Relaxed structures from a DFT study of an adlayer of NH on N-terminated ε-TaN(10-11)

They can include metastable forms and reference structures, such as a clean host or a free molecule. Learned potentials proposed many of the starting structures, and made any amorphous part.

A slab (H19N67Ta48), relaxed in rev-vdW-DF2 with the first 56 atoms held:
134
Lattice="10.7408 0 0 0 10.4199 0 0 0 25" pbc="T T F"
N 3.712 1.023 6
N 9.083 3.628 6
N 3.712 6.233 6
N 9.083 8.838 6
Ta 5.541 0 6.553
Ta 0.17 2.605 6.553
Ta 5.541 5.21 6.553
Ta 0.17 7.815 6.553
Ta 2.224 0 6.961
N 7.594 0.559 6.961
Ta 7.594 2.605 6.961
N 2.224 3.164 6.961
Ta 2.224 5.21 6.961
N 7.594 5.769 6.961
Ta 7.594 7.815 6.961
N 2.224 8.374 6.961
Ta 9.648 0 7.369
Ta 4.277 2.605 7.369
Ta 9.648 5.21 7.369
Ta 4.277 7.815 7.369
N 0.735 1.023 7.922
N 6.106 3.628 7.922
N 0.735 6.233 7.922
N 6.106 8.838 7.922
N 5.292 1.023 8.447
N 10.662 3.628 8.447
N 5.292 6.233 8.447
N 10.662 8.838 8.447
Ta 7.12 0 9
Ta 1.75 2.605 9
Ta 7.12 5.21 9
Ta 1.75 7.815 9
Ta 3.803 0 9.408
N 9.174 0.559 9.408
Ta 9.174 2.605 9.408
N 3.803 3.164 9.408
Ta 3.803 5.21 9.408
N 9.174 5.769 9.408
Ta 9.174 7.815 9.408
N 3.803 8.374 9.408
Ta 0.486 0 9.816
Ta 5.857 2.605 9.816
Ta 0.486 5.21 9.816
Ta 5.857 7.815 9.816
N 2.315 1.023 10.369
N 7.685 3.628 10.369
N 2.315 6.233 10.369
N 7.685 8.838 10.369
N 6.872 1.023 10.894
N 1.501 3.628 10.894
N 6.872 6.233 10.894
N 1.501 8.838 10.894
Ta 8.7 0 11.447
Ta 3.33 2.605 11.447
Ta 8.7 5.21 11.447
Ta 3.33 7.815 11.447
Ta 10.714 2.586 11.846
Ta 5.36 5.223 11.823
Ta 10.716 7.848 11.829
N 5.395 8.387 11.831
Ta 5.339 10.419 11.841
N 10.732 0.559 11.858
N 5.376 3.187 11.855
N 0.043 5.803 11.935
Ta 7.485 7.8 12.21
Ta 7.423 2.6 12.321
Ta 2.156 5.203 12.347
Ta 2.095 10.406 12.256
N 3.866 1.035 12.731
N 3.958 6.27 12.726
N 9.242 8.86 12.706
N 9.217 3.609 12.821
N 8.428 6.208 13.242
N 3.142 8.838 13.258
N 8.342 1.025 13.429
N 3.013 3.545 13.371
Ta 10.04 5.165 13.914
N 6.887 8.372 14.048
Ta 10.037 10.344 14.028
Ta 4.694 2.424 14.14
N 6.558 3.369 14.133
Ta 4.801 7.835 14.082
N 1.391 0.421 14.157
Ta 1.495 2.486 14.315
N 2.149 5.952 14.36
Ta 1.686 8.037 14.517
Ta 6.814 10.361 14.516
Ta 7.011 5.514 14.603
N 0.84 6.108 14.88
N 10.582 8.581 15.037
N 7.295 7.524 15.072
N 1.897 10.052 15.224
N 3.114 1.696 15.347
N 7.295 3.567 15.313
N 0.093 3.687 15.262
N 5.094 6.104 15.285
N 8.48 9.662 15.519
N 5.559 1.267 15.605
N 9.004 5.721 15.693
N 3.388 8.15 15.711
N 5.565 9.209 15.827
N 10.264 1.027 15.884
Ta 9.169 2.645 15.887
Ta 3.298 5.067 15.912
H 0.822 6.017 15.907
H 6.733 7.708 15.921
N 4.519 3.605 16.027
N 1.346 3.774 16.002
H 1.336 10.322 16.043
H 6.651 3.467 16.114
Ta 3.85 10.277 16.104
N 6.848 1.198 16.181
H 3.196 2.228 16.215
Ta 9.074 7.761 16.229
H 8.595 10.245 16.348
N 5.993 6.074 16.422
N 0.411 8.199 16.354
H 9.15 5.163 16.551
H 3.515 7.577 16.558
H 5.629 8.565 16.632
H 10.437 0.536 16.768
H 4.827 3.075 16.848
H 1.219 3.31 16.909
H 6.791 0.638 17.043
H 5.693 5.295 17.025
H 0.669 8.983 16.973
N 9.148 3.115 17.602
N 3.035 5.727 17.563
N 3.503 0.033 17.855
N 8.564 7.935 17.956
H 2.85 6.051 18.508
H 9.184 3.29 18.603
H 3.478 0.019 18.87
H 8.508 8.208 18.936

A slab (H19N67Ta48), relaxed in rev-vdW-DF2 with the first 56 atoms held:
134
Lattice="10.7408 0 0 0 10.4199 0 0 0 25" pbc="T T F"
N 3.712 1.023 6
N 9.083 3.628 6
N 3.712 6.233 6
N 9.083 8.838 6
Ta 5.541 0 6.553
Ta 0.17 2.605 6.553
Ta 5.541 5.21 6.553
Ta 0.17 7.815 6.553
Ta 2.224 0 6.961
N 7.594 0.559 6.961
Ta 7.594 2.605 6.961
N 2.224 3.164 6.961
Ta 2.224 5.21 6.961
N 7.594 5.769 6.961
Ta 7.594 7.815 6.961
N 2.224 8.374 6.961
Ta 9.648 0 7.369
Ta 4.277 2.605 7.369
Ta 9.648 5.21 7.369
Ta 4.277 7.815 7.369
N 0.735 1.023 7.922
N 6.106 3.628 7.922
N 0.735 6.233 7.922
N 6.106 8.838 7.922
N 5.292 1.023 8.447
N 10.662 3.628 8.447
N 5.292 6.233 8.447
N 10.662 8.838 8.447
Ta 7.12 0 9
Ta 1.75 2.605 9
Ta 7.12 5.21 9
Ta 1.75 7.815 9
Ta 3.803 0 9.408
N 9.174 0.559 9.408
Ta 9.174 2.605 9.408
N 3.803 3.164 9.408
Ta 3.803 5.21 9.408
N 9.174 5.769 9.408
Ta 9.174 7.815 9.408
N 3.803 8.374 9.408
Ta 0.486 0 9.816
Ta 5.857 2.605 9.816
Ta 0.486 5.21 9.816
Ta 5.857 7.815 9.816
N 2.315 1.023 10.369
N 7.685 3.628 10.369
N 2.315 6.233 10.369
N 7.685 8.838 10.369
N 6.872 1.023 10.894
N 1.501 3.628 10.894
N 6.872 6.233 10.894
N 1.501 8.838 10.894
Ta 8.7 0 11.447
Ta 3.33 2.605 11.447
Ta 8.7 5.21 11.447
Ta 3.33 7.815 11.447
Ta 5.332 0.015 11.829
Ta 10.718 2.581 11.815
Ta 5.356 5.215 11.814
N 5.378 8.388 11.806
N 0.02 0.542 11.878
N 5.383 3.189 11.865
Ta 10.716 7.85 11.858
N 0.007 5.825 11.996
Ta 7.496 2.58 12.217
Ta 7.425 7.799 12.277
Ta 2.112 10.41 12.286
Ta 2.114 5.219 12.364
N 9.252 3.63 12.707
N 3.904 6.246 12.701
N 3.891 1.047 12.762
N 9.229 8.82 12.772
N 8.487 1.039 13.347
N 8.246 6.146 13.342
N 3.119 8.784 13.262
N 3.012 3.601 13.362
Ta 4.86 2.581 14.033
N 6.813 3.368 13.96
Ta 9.861 5.109 14.003
Ta 4.707 7.669 14
N 6.631 8.51 14.108
Ta 10.179 10.243 14.08
N 1.53 0.554 14.208
Ta 6.985 0.087 14.315
Ta 1.431 2.578 14.371
N 2.085 5.986 14.462
Ta 1.768 8.104 14.713
Ta 6.7 5.483 14.857
N 0.727 6.172 14.88
N 7.66 3.589 15.013
N 6.862 7.649 15.216
N 2.19 10.218 15.217
N 10.507 3.581 15.273
N 4.758 6.079 15.34
N 8.486 9.636 15.315
N 5.661 1.175 15.404
N 3.171 2.435 15.466
N 10.686 8.654 15.582
N 5.216 3.814 15.716
Ta 3.234 4.604 15.719
N 3.679 8.278 15.739
N 8.845 5.756 15.804
H 7.044 3.518 15.879
H 0.667 6.016 15.902
N 10.301 0.927 15.988
N 0.975 3.72 16.023
N 6.976 1.285 16.078
Ta 9.014 2.353 16.12
Ta 8.88 7.761 16.084
H 6.338 8.053 16.051
H 1.734 10.415 16.12
H 8.721 10.129 16.184
H 3.166 1.989 16.412
Ta 4.28 10.215 16.395
N 5.587 6.204 16.521
H 3.876 7.619 16.505
H 5.344 3.256 16.574
H 9.003 5.178 16.644
N 0.948 8.541 16.594
H 0.076 0.425 16.724
H 6.869 0.62 16.873
H 0.912 3.317 16.964
H 5.267 5.492 17.187
N 5.774 9.434 17.152
H 0.668 7.837 17.293
N 2.998 5.041 17.447
N 3.387 0.576 17.793
N 9.047 3.007 17.784
N 8.738 7.992 17.847
H 6.389 8.944 17.804
H 2.824 5.216 18.433
H 3.345 0.743 18.797
H 9.071 3.278 18.763
H 8.7 8.163 18.847
